Relaxed surfaces of InTiB (P-6m2)

Miller indices refer to the conventional cell with roughly a = 3.1 Å, c = 21.6 Å. A slab's termination, or an adsorbate's site, needn't be the most stable one. Unless it was free, the lattice is the bulk crystal's, which may come from another functional.

A (0001) slab (4 B, 4 In and 4 Ti atoms), relaxed in r2SCAN with the first 6 atoms held:
12
Lattice="3.0826 0 0 -1.5413 2.6696 0 0 0 33.564" pbc="T T F"
Ti 0 0 12.851
B 1.541 0.89 14.381
B 0 1.78 14.379
Ti 0 0 15.908
In 0 1.78 18.321
Ti 0 0 20.734
In 0 1.78 7.537
In 0 1.78 10.462
B 1.541 0.89 22.26
B 0 1.78 22.265
Ti 0 0 23.794
In 0 1.78 26.215

A (0001) slab (4 B, 4 In and 4 Ti atoms), relaxed in RPBE with the first 6 atoms held:
12
Lattice="3.121 0 0 -1.5605 2.7029 0 0 0 33.8718" pbc="T T F"
In 0 1.802 6.299
In 0 1.802 9.302
Ti 0 0 11.74
B 1.561 0.901 13.28
B 0 1.802 13.278
Ti 0 0 14.817
In 0 1.802 17.263
Ti 0 0 19.715
B 1.561 0.901 21.25
B 0 1.802 21.254
Ti 0 0 22.791
In 0 1.802 25.268

A (0001) slab with CO added as an adsorbate (16 B, 1 C, 16 In, 1 O and 16 Ti atoms), relaxed in RPBE with the first 24 atoms held:
50
Lattice="6.242 0 0 -3.121 5.4058 0 0 0 33.8718" pbc="T T F"
In 0 1.802 6.092
In 3.121 1.802 6.092
In -1.561 4.505 6.092
In 1.561 4.505 6.092
Ti 0 0 8.571
Ti 3.121 0 8.571
Ti -1.561 2.703 8.571
Ti 1.561 2.703 8.571
B 1.561 0.901 10.111
B 4.682 0.901 10.111
B 0 1.802 10.109
B 3.121 1.802 10.109
B 0 3.604 10.111
B 3.121 3.604 10.111
B -1.561 4.505 10.109
B 1.561 4.505 10.109
Ti 0 0 11.647
Ti 3.121 0 11.647
Ti -1.561 2.703 11.647
Ti 1.561 2.703 11.647
In 0 1.802 14.101
In 3.121 1.802 14.101
In -1.561 4.505 14.101
In 1.561 4.505 14.101
Ti -1.553 2.701 16.556
Ti 1.568 2.701 16.556
Ti -3.114 5.404 16.556
Ti 0.007 5.404 16.556
B 1.569 0.899 18.086
B 4.69 0.899 18.086
B 0.008 1.8 18.09
B 3.129 1.8 18.09
B 0.008 3.602 18.086
B 3.129 3.602 18.086
B -1.553 4.503 18.09
B 1.568 4.503 18.09
Ti -1.552 2.701 19.626
Ti 1.569 2.701 19.626
Ti -3.112 5.404 19.626
Ti 0.009 5.404 19.626
In 0.02 1.801 22.07
In 3.141 1.801 22.072
In -1.541 4.504 22.072
In 1.58 4.504 22.072
In -0.975 1.984 24.979
In 2.146 1.984 24.982
In -2.534 4.686 24.984
In 0.586 4.685 24.982
C -0.147 1.416 29.715
O -0.194 2.443 30.208

A (0001) slab with CO added as an adsorbate (16 B, 1 C, 16 In, 1 O and 16 Ti atoms), relaxed in RPBE with the first 24 atoms held:
50
Lattice="6.242 0 0 -3.121 5.4058 0 0 0 33.8718" pbc="T T F"
In 0 1.802 6.299
In 3.121 1.802 6.299
In -1.561 4.505 6.299
In 1.561 4.505 6.299
In 0 1.802 9.302
In 3.121 1.802 9.302
In -1.561 4.505 9.302
In 1.561 4.505 9.302
Ti 0 0 11.74
Ti 3.121 0 11.74
Ti -1.561 2.703 11.74
Ti 1.561 2.703 11.74
B 1.561 0.901 13.28
B 4.682 0.901 13.28
B 0 1.802 13.278
B 3.121 1.802 13.278
B 0 3.604 13.28
B 3.121 3.604 13.28
B -1.561 4.505 13.278
B 1.561 4.505 13.278
Ti 0 0 14.817
Ti 3.121 0 14.817
Ti -1.561 2.703 14.817
Ti 1.561 2.703 14.817
In 0 1.802 17.271
In 3.121 1.802 17.271
In -1.561 4.505 17.271
In 1.561 4.505 17.271
Ti 0 0 19.725
Ti 3.121 0 19.725
Ti -1.561 2.703 19.725
Ti 1.56 2.703 19.725
B 1.56 0.901 21.259
B 4.681 0.901 21.259
B 0 1.802 21.264
B 3.121 1.802 21.264
B 0 3.604 21.259
B 3.121 3.604 21.259
B -1.561 4.505 21.264
B 1.56 4.505 21.264
Ti 0 0 22.8
Ti 3.121 0 22.8
Ti -1.561 2.703 22.8
Ti 1.56 2.703 22.8
In 0 1.802 25.272
In 3.121 1.802 25.272
In -1.561 4.505 25.272
In 1.56 4.505 25.272
C 1.185 0.259 30.152
O 1.166 1.324 30.557

A (0001) slab (16 B, 16 In and 16 Ti atoms), relaxed in RPBE with the first 24 atoms held:
48
Lattice="6.242 0 0 -3.121 5.4058 0 0 0 33.8718" pbc="T T F"
In 0 1.802 6.092
In 3.121 1.802 6.092
In -1.561 4.505 6.092
In 1.561 4.505 6.092
Ti 0 0 8.571
Ti 3.121 0 8.571
Ti -1.561 2.703 8.571
Ti 1.561 2.703 8.571
B 1.561 0.901 10.111
B 4.682 0.901 10.111
B 0 1.802 10.109
B 3.121 1.802 10.109
B 0 3.604 10.111
B 3.121 3.604 10.111
B -1.561 4.505 10.109
B 1.561 4.505 10.109
Ti 0 0 11.647
Ti 3.121 0 11.647
Ti -1.561 2.703 11.647
Ti 1.561 2.703 11.647
In 0 1.802 14.101
In 3.121 1.802 14.101
In -1.561 4.505 14.101
In 1.561 4.505 14.101
Ti -1.553 2.701 16.556
Ti 1.568 2.701 16.556
Ti -3.114 5.404 16.556
Ti 0.007 5.404 16.556
B 1.569 0.899 18.086
B 4.69 0.899 18.086
B 0.008 1.8 18.09
B 3.129 1.8 18.09
B 0.008 3.602 18.086
B 3.129 3.602 18.086
B -1.553 4.503 18.09
B 1.568 4.503 18.09
Ti -1.552 2.701 19.626
Ti 1.569 2.701 19.626
Ti -3.112 5.404 19.626
Ti 0.009 5.404 19.626
In 0.02 1.801 22.07
In 3.141 1.801 22.072
In -1.541 4.504 22.072
In 1.58 4.504 22.072
In -0.975 1.984 24.979
In 2.146 1.984 24.982
In -2.534 4.686 24.984
In 0.586 4.685 24.982
